Relaxed structures: Al0.1875Ga0.8125N/In0.0625Al0.375Ga0.5625N on Al0.1875Ga0.8125N(0001)

Each layer is strained to the substrate's lattice, and an alloy is one quasirandom cell.

Bulk In0.0625Al0.375Ga0.5625N, strained in its (0001) plane (In0.0625Al0.375Ga0.5625N), relaxed in r2SCAN+rVV10:
{"group": "Cm", "cell": {"a": 10.971, "b": 6.334, "c": 10.3, "beta": 90.0}, "sites": [["Al", "2a", 0.1679, 0, 0.6273], ["Al", "2a", 0.1681, 0.5, 0.6268], ["Al", "2a", 0.3337, 0.5, 0.8781], ["Al", "2a", 0.3351, 0, 0.8729], ["Al", "4b", 0.4167, 0.248, 0.125], ["Ga", "2a", 0.1656, 0.5, 0.1255], ["Ga", "2a", 0.3335, 0.5, 0.3737], ["Ga", "2a", 0.3349, 0, 0.3769], ["Ga", "4b", 0.082, 0.2526, 0.8704], ["Ga", "4b", 0.0832, 0.2523, 0.38], ["Ga", "4b", 0.4157, 0.2513, 0.6271], ["In", "2a", 0.1662, 0, 0.1231], ["N", "2a", 0.1676, 0, 0.4415], ["N", "2a", 0.1688, 0.5, 0.4432], ["N", "2a", 0.1694, 0.5, 0.9352], ["N", "2a", 0.1698, 0, 0.9184], ["N", "2a", 0.3299, 0.5, 0.6935], ["N", "2a", 0.3313, 0, 0.6894], ["N", "2a", 0.3371, 0.5, 0.1821], ["N", "2a", 0.3461, 0, 0.1882], ["N", "4b", 0.0743, 0.2648, 0.1916], ["N", "4b", 0.0866, 0.2512, 0.681], ["N", "4b", 0.4133, 0.2492, 0.9381], ["N", "4b", 0.4158, 0.2516, 0.439]]}

A superlattice of the two layers (16 Al, 31 Ga, 1 In and 48 N atoms), relaxed in r2SCAN:
96
Lattice="6.334 0 0 -3.167 5.4854 0 0 0 30.8888" pbc="T T T"
N 0 3.606 0.618
N 3.167 3.606 0.597
N 1.583 0.953 0.692
N 4.751 0.953 0.692
Al 0 1.829 1.27
Al 3.167 1.834 1.27
Ga -1.589 4.556 1.259
Ga 1.589 4.556 1.259
N 0 1.829 3.158
N 3.167 1.87 3.171
N -1.619 4.544 3.22
N 1.619 4.544 3.22
Ga 1.585 0.916 3.818
Ga 4.749 0.916 3.818
Ga 0 3.65 3.837
Al 3.167 3.647 3.83
N 3.167 3.651 5.732
N 1.584 0.912 5.777
N 4.75 0.912 5.777
N 0 3.652 5.792
Ga 0 1.822 6.427
Ga 3.167 1.829 6.417
Ga -1.591 4.567 6.418
Ga 1.591 4.567 6.418
N 0 1.823 8.384
N 3.167 1.826 8.374
N -1.586 4.571 8.382
N 1.586 4.571 8.382
Ga 1.585 0.915 9.034
Ga 4.749 0.915 9.034
Ga 0 3.654 9.022
Ga 3.167 3.652 9.025
N 1.586 0.952 11.004
N 4.748 0.952 11.004
N 0 3.618 10.984
N 3.167 3.614 10.979
Al 0 1.824 11.59
Al 3.167 1.827 11.6
Ga -1.586 4.57 11.606
Ga 1.586 4.57 11.606
N 0 1.824 13.481
N 3.167 1.867 13.501
N -1.619 4.553 13.564
N 1.619 4.553 13.564
Ga 1.585 0.922 14.164
Ga 4.749 0.922 14.164
Ga 0 3.648 14.16
Al 3.167 3.646 14.159
N 1.584 0.953 16.133
N 4.75 0.953 16.133
N 0 3.615 16.11
N 3.167 3.612 16.054
Al 0 1.828 16.719
Al 3.167 1.835 16.715
Ga -1.591 4.562 16.723
Ga 1.591 4.562 16.723
N 0 1.872 18.607
N 3.167 1.878 18.612
N -1.588 4.53 18.689
N 1.588 4.53 18.689
Ga 1.581 0.926 19.252
Ga 4.753 0.926 19.252
Al 0 3.65 19.261
Al 3.167 3.653 19.283
N 1.577 0.928 21.2
N 4.757 0.928 21.2
N 0 3.646 21.16
N 3.167 3.654 21.194
Ga -1.568 4.582 21.824
Ga 1.567 4.582 21.824
Ga 0 1.833 21.871
Ga 3.167 1.816 21.853
N 3.167 1.693 23.803
N -1.49 4.675 23.77
N 1.49 4.675 23.77
N 0 1.792 23.857
Al 1.595 0.92 24.455
Al 4.739 0.92 24.455
Ga 0 3.671 24.451
In 3.167 3.667 24.481
N 1.587 0.957 26.387
N 4.747 0.957 26.387
N 0 3.628 26.42
N 3.167 3.626 26.595
Al 0 1.827 27.017
Al 3.167 1.811 27.061
Ga -1.566 4.592 27.088
Ga 1.566 4.592 27.088
N 0 1.865 28.927
N 3.167 1.847 28.954
N -1.574 4.54 29.045
N 1.574 4.54 29.045
Ga 1.581 0.924 29.62
Ga 4.753 0.924 29.62
Al 0 3.645 29.611
Al 3.167 3.644 29.584

A superlattice of the two layers (12 Al, 35 Ga, 1 In and 48 N atoms), relaxed in r2SCAN:
96
Lattice="6.334 0 0 -3.167 5.4854 0 0 0 30.8888" pbc="T T T"
N 0 1.827 0.638
N -1.619 4.543 0.638
N 1.619 4.543 0.638
N 3.167 1.867 0.651
Ga 1.585 0.906 1.263
Ga 4.749 0.906 1.263
Ga 0 3.657 1.268
Al 3.167 3.654 1.262
N 1.584 0.908 3.212
N 4.75 0.908 3.212
N 0 3.655 3.219
N 3.167 3.655 3.16
Ga 3.167 1.831 3.84
Ga -1.59 4.565 3.848
Ga 1.591 4.565 3.848
Ga 0 1.823 3.851
N 0 1.822 5.801
N 3.167 1.825 5.791
N -1.586 4.569 5.803
N 1.586 4.569 5.803
Ga 1.585 0.914 6.448
Ga 4.749 0.914 6.448
Ga 3.167 3.649 6.441
Ga 0 3.652 6.438
N 1.586 0.951 8.413
N 4.748 0.951 8.413
N 0 3.615 8.392
N 3.167 3.611 8.387
Al 0 1.823 8.999
Al 3.167 1.826 9.009
Ga -1.586 4.567 9.008
Ga 1.586 4.567 9.008
N 0 1.825 10.889
N 3.167 1.866 10.907
N -1.618 4.549 10.959
N 1.618 4.549 10.959
Ga 1.585 0.916 11.558
Ga 4.749 0.916 11.558
Al 3.167 3.649 11.554
Ga 0 3.651 11.562
N 3.167 3.655 13.449
N 1.585 0.912 13.511
N 4.749 0.912 13.511
N 0 3.658 13.509
Ga 0 1.83 14.142
Ga 3.167 1.84 14.14
Ga -1.593 4.562 14.144
Ga 1.592 4.562 14.144
N 0 1.871 16.085
N 3.167 1.877 16.091
N -1.588 4.529 16.112
N 1.588 4.529 16.112
Ga 1.581 0.918 16.697
Ga 4.753 0.918 16.697
Al 0 3.656 16.696
Al 3.167 3.66 16.72
N 1.577 0.925 18.637
N 4.757 0.925 18.637
N 0 3.649 18.591
N 3.167 3.657 18.626
Ga 0 1.834 19.299
Ga 3.167 1.816 19.28
Ga -1.567 4.581 19.257
Ga 1.567 4.581 19.257
N 3.167 1.692 21.225
N -1.489 4.674 21.196
N 1.489 4.674 21.196
N 0 1.791 21.279
Al 1.595 0.919 21.874
Al 4.739 0.919 21.874
Ga 0 3.67 21.872
In 3.167 3.665 21.898
N 1.587 0.957 23.8
N 4.747 0.957 23.8
N 0 3.627 23.832
N 3.167 3.625 24.006
Al 0 1.827 24.426
Al 3.167 1.811 24.471
Ga -1.566 4.59 24.495
Ga 1.566 4.59 24.495
N 0 1.866 26.333
N 3.167 1.848 26.36
N -1.574 4.538 26.442
N 1.574 4.538 26.442
Ga 1.581 0.921 27.014
Ga 4.753 0.921 27.014
Al 0 3.648 27.009
Al 3.167 3.646 26.981
N 0 3.649 28.901
N 3.167 3.649 28.879
N 1.583 0.915 28.958
N 4.751 0.915 28.958
Ga 0 1.833 29.586
Ga 3.167 1.839 29.585
Ga -1.589 4.557 29.563
Ga 1.589 4.557 29.563
